Relaxed structures: Cr4NiGaS8

One point defect at a time was put into Cr4NiGaS8: S vacancy (next to 3 Cr and 1 Ga); S vacancy (next to 3 Cr and 1 Ni); Ga-on-Cr antisite. The perfect cell has 28 atoms. Its lattice was held, and the atoms relaxed.

Cr4NiGaS8 (I-4m2), spin-polarized, relaxed in r2SCAN:
{"group": "I-4m2", "cell": {"a": 7.011, "c": 9.915}, "sites": [["Cr", "8i", 0, 0.2574, 0.3715], ["Ga", "2d", 0, 0.5, 0.75], ["Ni", "2a", 0, 0, 0], ["S", "8i", 0, 0.2328, 0.6165], ["S", "8i", 0, 0.2622, 0.1324]]}

A neutral S vacancy (next to 3 Cr and 1 Ga) in Cr4NiGaS8 (I-4m2), 28-atom cell, spin-polarized, relaxed in r2SCAN:
27
Lattice="0 -4.9573 -4.9573 0 -4.9573 4.9573 -9.9147 0 0" pbc="T T T"
Cr -6.25 -3.697 -3.633
S -3.681 -6.271 -1.334
Cr -1.268 -6.22 -1.293
Cr -8.654 -3.703 -1.254
S -6.286 -3.659 -1.299
Cr -6.25 -1.324 -1.261
S -8.757 -6.129 -1.168
S -1.182 -3.781 -1.176
Ni -4.953 -4.933 -0.024
S -3.847 -8.729 1.113
S -1.175 -6.092 1.134
S -6.129 -1.126 1.126
Cr -8.668 -6.199 1.241
S -8.757 -3.79 1.172
Cr -3.726 -1.242 1.242
S -8.604 -8.592 1.305
S -6.269 -6.244 1.287
Cr -1.268 -3.664 1.263
S -3.681 -3.623 1.314
S -1.319 -1.276 1.276
Ga -2.499 -7.404 2.447
Ga -7.125 -2.801 2.801
S -8.604 -6.263 3.635
S -1.322 -3.639 3.639
Cr -3.651 -3.664 3.664
S -3.847 -6.071 3.772
Ni -9.899 -4.932 4.932

A neutral S vacancy (next to 3 Cr and 1 Ga) in Cr4NiGaS8 (I-4m2), 28-atom cell, spin-polarized, relaxed in PBEsol:
27
Lattice="0 -4.8621 -4.8621 0 -4.8621 4.8621 -9.7242 0 0" pbc="T T T"
Cr -6.151 -3.619 -3.49
S -3.649 -6.107 -1.314
Cr -1.27 -6.14 -1.314
S -8.61 -6.005 -1.158
Cr -8.477 -3.624 -1.238
S -6.127 -3.649 -1.213
Cr -6.151 -1.372 -1.243
S -1.147 -3.747 -1.115
Ni -4.852 -4.868 0.006
Ni -9.712 0 0
S -3.808 -8.556 1.017
S -1.165 -5.94 1.078
S -8.61 -3.704 1.143
S -6.021 -1.096 1.096
S -8.462 -8.432 1.245
Cr -8.526 -6.07 1.208
S -3.649 -3.549 1.245
Cr -3.649 -1.203 1.203
S -1.293 -1.221 1.221
S -6.169 -6.119 1.257
Cr -1.27 -3.548 1.278
Ga -2.475 -7.265 2.403
Ga -6.926 -2.817 2.817
Cr -3.411 -3.548 3.548
S -8.462 -6.108 3.57
S -1.177 -3.616 3.616
S -3.808 -5.88 3.693

A neutral S vacancy (next to 3 Cr and 1 Ni) in Cr4NiGaS8 (I-4m2), 28-atom cell, spin-polarized, relaxed in r2SCAN (doubtful):
27
Lattice="0 -4.9573 -4.9573 0 -4.9573 4.9573 -9.9147 0 0" pbc="T T T"
S -3.846 -3.815 -3.76
S -3.648 -6.297 -1.292
Cr -1.267 -6.239 -1.279
Cr -8.73 -3.608 -1.35
S -8.731 -6.054 -1.183
S -1.191 -3.799 -1.159
S -3.846 -1.197 -1.142
Ni -9.903 -0.008 0.008
Ni -4.664 -5.237 0.279
S -8.731 -3.774 1.097
S -6.138 -1.142 1.142
Cr -6.287 -8.6 1.203
Cr -8.631 -6.203 1.246
S -1.145 -6.108 1.151
S -8.64 -8.578 1.267
S -6.246 -6.262 1.304
S -3.648 -3.666 1.339
Cr -1.267 -3.678 1.282
Cr -3.705 -1.293 1.293
S -1.323 -1.301 1.301
Ga -2.501 -7.419 2.461
Ga -7.458 -2.456 2.456
S -8.64 -6.224 3.621
Cr -6.287 -6.161 3.643
Cr -3.659 -3.705 3.705
S -1.282 -3.662 3.662
S -6.11 -3.774 3.774

A neutral S vacancy (next to 3 Cr and 1 Ni) in Cr4NiGaS8 (I-4m2), 28-atom cell, spin-polarized, relaxed in PBEsol:
27
Lattice="0 -4.8621 -4.8621 0 -4.8621 4.8621 -9.7242 0 0" pbc="T T T"
S -3.782 -3.746 -3.729
S -3.593 -6.136 -1.277
Cr -1.256 -6.149 -1.277
Cr -8.55 -3.55 -1.313
S -8.593 -5.937 -1.132
S -1.143 -3.753 -1.109
S -3.782 -1.133 -1.116
Ni -9.721 -0.006 0.006
Ni -4.606 -5.115 0.253
S -1.117 -5.965 1.103
S -8.593 -3.73 1.075
S -5.995 -1.106 1.106
Cr -6.175 -8.434 1.198
Cr -8.483 -6.11 1.248
S -8.475 -8.454 1.252
S -6.136 -6.137 1.275
S -3.593 -3.585 1.274
Cr -1.256 -3.585 1.287
Cr -3.601 -1.252 1.252
S -1.27 -1.252 1.252
Ga -2.444 -7.278 2.416
Ga -7.314 -2.413 2.413
S -8.475 -6.114 3.592
Cr -6.175 -6.06 3.571
Cr -3.556 -3.604 3.604
S -1.232 -3.617 3.617
S -5.964 -3.727 3.727

A neutral Ga-on-Cr antisite in Cr4NiGaS8 (I-4m2), 28-atom cell, spin-polarized, relaxed in r2SCAN:
28
Lattice="0 -4.9573 -4.9573 0 -4.9573 4.9573 -9.9147 0 0" pbc="T T T"
S -8.618 -3.653 -3.632
S -3.633 -6.254 -1.26
Cr -1.258 -6.233 -1.266
Cr -8.64 -3.687 -1.27
S -6.274 -3.641 -1.316
S -8.618 -1.326 -1.305
S -1.162 -3.798 -1.16
S -8.756 -6.115 -1.145
Ni -4.993 -4.953 -0.004
S -3.818 -8.741 1.144
S -6.131 -1.145 1.145
S -1.147 -6.113 1.156
S -8.756 -3.813 1.158
Cr -6.248 -8.634 1.274
S -6.281 -6.272 1.315
Cr -8.641 -6.244 1.286
S -3.633 -3.697 1.297
Cr -1.258 -3.692 1.276
Ga -3.634 -1.301 1.301
S -1.237 -1.302 1.302
Ga -2.49 -7.428 2.471
Ga -7.445 -2.466 2.466
S -1.322 -3.644 3.644
Cr -6.248 -6.231 3.677
Cr -3.688 -3.682 3.682
S -3.818 -6.101 3.784
S -6.123 -3.791 3.791
Ni -9.892 -4.931 4.931

A neutral Ga-on-Cr antisite in Cr4NiGaS8 (I-4m2), 28-atom cell, spin-polarized, relaxed in PBEsol:
28
Lattice="0 -4.8621 -4.8621 0 -4.8621 4.8621 -9.7242 0 0" pbc="T T T"
S -8.502 -3.63 -3.616
Ga -2.432 -2.431 -2.431
Cr -8.433 -3.566 -1.296
S -6.117 -3.606 -1.256
S -3.562 -6.144 -1.209
Cr -1.219 -6.13 -1.227
S -8.502 -1.247 -1.232
S -8.576 -5.961 -1.073
S -1.091 -3.745 -1.118
Ni -4.866 -4.84 -0.022
Ni -0.001 -0.002 0.002
S -3.809 -8.551 1.115
S -1.049 -6.004 1.142
S -8.576 -3.789 1.099
S -6.066 -1.053 1.053
S -6.085 -6.077 1.215
Cr -6.194 -8.385 1.273
Cr -8.378 -6.186 1.323
S -3.562 -3.653 1.282
Cr -1.219 -3.635 1.268
Ga -3.604 -1.273 1.273
S -1.211 -1.296 1.296
Ga -7.303 -2.408 2.408
Cr -6.194 -6.135 3.523
Cr -3.625 -3.616 3.616
S -1.277 -3.603 3.603
S -3.809 -5.977 3.689
S -6.011 -3.745 3.745
